Relaxed structures: Fm-3m GeTe(100) on R-3 CrCl3(0001)

5 cells of GeTe(100) on 3 of CrCl3(0001), with [001] along [2-1-10]; the film is strained by +4.0% and +0.1% in the plane and +0.0% along its normal. The learned potential PET-MAD placed the film on the substrate, for up to three pairs of terminations. DFT then relaxed up to 6 Å on each side of the interface, with the rest of the substrate held and the rest of the film rigid, and the same atoms of each slab alone.

The interface (72 Cl, 24 Cr, 40 Ge and 40 Te atoms), relaxed in r2SCAN+rVV10:
176
Lattice="5.9515 0 0 -2.9758 15.4625 0 0 0 57.6" pbc="T T F"
Cl 1.925 0.096 6.659
Cl 4.906 1.619 6.659
Cl 2.096 3.439 6.659
Cl 4.901 5.25 6.659
Cl 1.93 6.773 6.659
Cl -0.88 8.593 6.659
Cl 1.925 10.404 6.659
Cl -1.045 11.928 6.659
Cl 2.096 13.748 6.659
Cr 0 0 7.993
Cr 2.976 1.718 7.988
Cr 2.976 5.154 7.993
Cr 0 6.872 7.988
Cr 0 10.308 7.993
Cr 2.976 12.026 7.988
Cl 4.021 0.099 9.322
Cl 1.051 1.622 9.322
Cl 3.855 3.433 9.322
Cl 1.045 5.253 9.322
Cl 4.027 6.777 9.322
Cl 0.88 8.587 9.322
Cl -1.93 10.407 9.322
Cl 1.051 11.931 9.322
Cl -2.096 13.741 9.322
Cl 5.072 1.721 12.394
Cl 1.925 3.532 12.394
Cl 4.906 5.055 12.394
Cl 2.096 6.875 12.394
Cl -1.051 8.686 12.394
Cl 1.93 10.21 12.394
Cl -0.88 12.03 12.394
Cl 1.925 13.84 12.394
Cl -1.045 15.364 12.394
Cr 0 0 13.723
Cr 0 3.436 13.728
Cr 2.976 5.154 13.723
Cr 2.976 8.59 13.728
Cr 0 10.308 13.723
Cr 0 13.744 13.728
Cl 0.88 1.715 15.057
Cl 4.021 3.535 15.057
Cl 1.051 5.059 15.057
Cl 3.855 6.869 15.057
Cl 1.045 8.689 15.057
Cl -1.925 10.213 15.057
Cl 0.88 12.023 15.057
Cl -1.93 13.843 15.057
Cl 1.051 15.367 15.057
Cl 2.096 0.003 18.128
Cl 4.901 1.814 18.128
Cl 1.93 3.337 18.128
Cl -0.88 5.157 18.128
Cl 1.925 6.968 18.128
Cl -1.045 8.492 18.128
Cl 2.096 10.311 18.128
Cl -1.051 12.122 18.128
Cl 1.93 13.646 18.128
Cr 2.976 1.718 19.462
Cr 0 3.436 19.457
Cr 0 6.872 19.462
Cr 2.976 8.59 19.457
Cr 2.976 12.026 19.462
Cr 0 13.745 19.457
Cl 1.045 1.817 20.791
Cl 4.027 3.34 20.791
Cl 0.88 5.151 20.791
Cl 4.021 6.971 20.791
Cl 1.051 8.495 20.791
Cl 3.855 10.305 20.791
Cl 1.045 12.125 20.791
Cl -1.925 13.649 20.791
Cl 0.88 15.459 20.791
Cl 1.931 0.096 23.877
Cl 4.91 1.615 23.873
Cl 2.106 3.441 23.872
Cl 4.901 5.254 23.866
Cl 1.933 6.774 23.869
Cl -0.882 8.589 23.871
Cl 1.92 10.409 23.872
Cl -1.053 11.918 23.867
Cl 2.101 13.754 23.875
Cr 0.007 0.002 25.206
Cr 2.981 1.718 25.204
Cr 2.978 5.159 25.202
Cr 0.004 6.871 25.196
Cr -0.006 10.306 25.202
Cr 2.973 12.028 25.202
Cl 1.052 1.626 26.547
Cl 1.049 5.249 26.541
Cl 4.037 6.775 26.545
Cl 0.879 8.587 26.544
Cl -1.934 10.413 26.548
Cl 1.043 11.918 26.548
Cl -2.093 13.747 26.547
Cl 4.04 0.107 26.555
Cl 3.848 3.441 26.55
Te 2.442 0.349 29.981
Te -0.384 3.428 29.956
Te 2.642 6.527 29.98
Te -0.528 9.619 29.979
Te 2.342 12.726 29.977
Ge 5.56 0.672 30.097
Ge 2.731 3.769 30.101
Ge -0.497 6.869 30.095
Ge 2.276 9.968 30.102
Ge -0.499 13.062 30.095
Ge 2.558 0.618 32.776
Ge -0.303 3.705 32.755
Ge 2.509 6.818 32.772
Ge -0.61 9.911 32.769
Ge 2.466 12.999 32.771
Te 5.435 0.337 32.869
Te 2.581 3.424 32.875
Te -0.363 6.514 32.867
Te 2.481 9.623 32.873
Te -0.58 12.719 32.871
Te 2.5 0.414 35.937
Ge 5.476 0.414 35.937
Te -0.475 3.506 35.937
Ge 2.5 3.506 35.937
Ge -0.475 6.598 35.937
Te 2.5 6.598 35.937
Te -0.475 9.691 35.937
Ge 2.5 9.691 35.937
Ge -0.475 12.784 35.937
Te 2.5 12.784 35.937
Ge 2.5 0.414 38.91
Te 5.476 0.414 38.91
Ge -0.475 3.506 38.91
Te 2.5 3.506 38.91
Te -0.475 6.598 38.91
Ge 2.5 6.598 38.91
Ge -0.475 9.691 38.91
Te 2.5 9.691 38.91
Te -0.475 12.784 38.91
Ge 2.5 12.784 38.91
Te 2.5 0.414 41.883
Ge 5.476 0.414 41.883
Te -0.475 3.506 41.883
Ge 2.5 3.506 41.883
Ge -0.475 6.598 41.883
Te 2.5 6.598 41.883
Te -0.475 9.691 41.883
Ge 2.5 9.691 41.883
Ge -0.475 12.784 41.883
Te 2.5 12.784 41.883
Ge 2.5 0.414 44.855
Te 5.476 0.414 44.855
Ge -0.475 3.506 44.855
Te 2.5 3.506 44.855
Te -0.475 6.598 44.855
Ge 2.5 6.598 44.855
Ge -0.475 9.691 44.855
Te 2.5 9.691 44.855
Te -0.475 12.784 44.855
Ge 2.5 12.784 44.855
Te 2.56 0.264 47.964
Te -0.416 3.356 47.964
Te 2.56 6.449 47.964
Te -0.416 9.541 47.964
Te 2.56 12.634 47.964
Ge 5.418 0.526 48.059
Ge 2.443 3.619 48.059
Ge -0.533 6.711 48.059
Ge 2.443 9.804 48.059
Ge -0.533 12.896 48.059
Ge 2.427 0.571 50.722
Ge -0.549 3.664 50.722
Ge 2.427 6.756 50.722
Ge -0.549 9.849 50.722
Ge 2.427 12.941 50.722
Te 5.54 0.247 50.872
Te 2.564 3.339 50.872
Te -0.412 6.432 50.872
Te 2.564 9.524 50.872
Te -0.412 12.617 50.872

The strained slab of Fm-3m GeTe(100) alone (40 Ge and 40 Te atoms), relaxed in r2SCAN+rVV10:
80
Lattice="5.9515 0 0 -2.9758 15.4625 0 0 0 34.56" pbc="T T F"
Te 2.675 0.35 6.832
Te -0.419 3.446 6.838
Te 2.437 6.522 6.837
Te -0.595 9.612 6.834
Te 2.556 12.713 6.836
Ge 5.494 0.701 7.005
Ge 2.419 3.773 7.007
Ge -0.695 6.862 7.007
Ge 2.529 9.97 7.005
Ge -0.258 13.059 7.003
Ge -0.485 9.923 9.648
Ge 2.541 0.649 9.653
Ge -0.517 3.739 9.655
Ge 2.36 6.828 9.652
Ge 2.639 13.019 9.651
Te 5.599 0.366 9.761
Te 2.546 3.453 9.759
Te -0.524 6.545 9.763
Te 2.428 9.634 9.761
Te -0.429 12.727 9.758
Te 2.512 0.5 12.828
Ge 5.488 0.5 12.828
Te -0.464 3.592 12.828
Ge 2.512 3.592 12.828
Ge -0.464 6.685 12.828
Te 2.512 6.685 12.828
Te -0.464 9.777 12.828
Ge 2.512 9.777 12.828
Ge -0.464 12.87 12.828
Te 2.512 12.87 12.828
Ge 2.512 0.5 15.801
Te 5.488 0.5 15.801
Ge -0.464 3.592 15.801
Te 2.512 3.592 15.801
Te -0.464 6.685 15.801
Ge 2.512 6.685 15.801
Ge -0.464 9.777 15.801
Te 2.512 9.777 15.801
Te -0.464 12.87 15.801
Ge 2.512 12.87 15.801
Te 2.512 0.5 18.773
Ge 5.488 0.5 18.773
Te -0.464 3.592 18.773
Ge 2.512 3.592 18.773
Ge -0.464 6.685 18.773
Te 2.512 6.685 18.773
Te -0.464 9.777 18.773
Ge 2.512 9.777 18.773
Ge -0.464 12.87 18.773
Te 2.512 12.87 18.773
Ge 2.512 0.5 21.746
Te 5.488 0.5 21.746
Ge -0.464 3.592 21.746
Te 2.512 3.592 21.746
Te -0.464 6.685 21.746
Ge 2.512 6.685 21.746
Ge -0.464 9.777 21.746
Te 2.512 9.777 21.746
Te -0.464 12.87 21.746
Ge 2.512 12.87 21.746
Te 2.571 0.35 24.855
Ge 5.43 0.613 24.949
Te -0.405 3.442 24.855
Ge 2.454 3.705 24.949
Te 2.571 6.535 24.855
Ge -0.522 6.798 24.949
Te -0.405 9.627 24.855
Ge 2.454 9.89 24.949
Te 2.571 12.72 24.855
Ge -0.522 12.983 24.949
Ge 2.439 0.657 27.612
Ge -0.537 3.75 27.612
Ge 2.439 6.843 27.612
Ge -0.537 9.935 27.612
Ge 2.439 13.027 27.612
Te 5.551 0.333 27.763
Te 2.576 3.425 27.763
Te -0.4 6.518 27.763
Te 2.576 9.611 27.763
Te -0.4 12.703 27.763
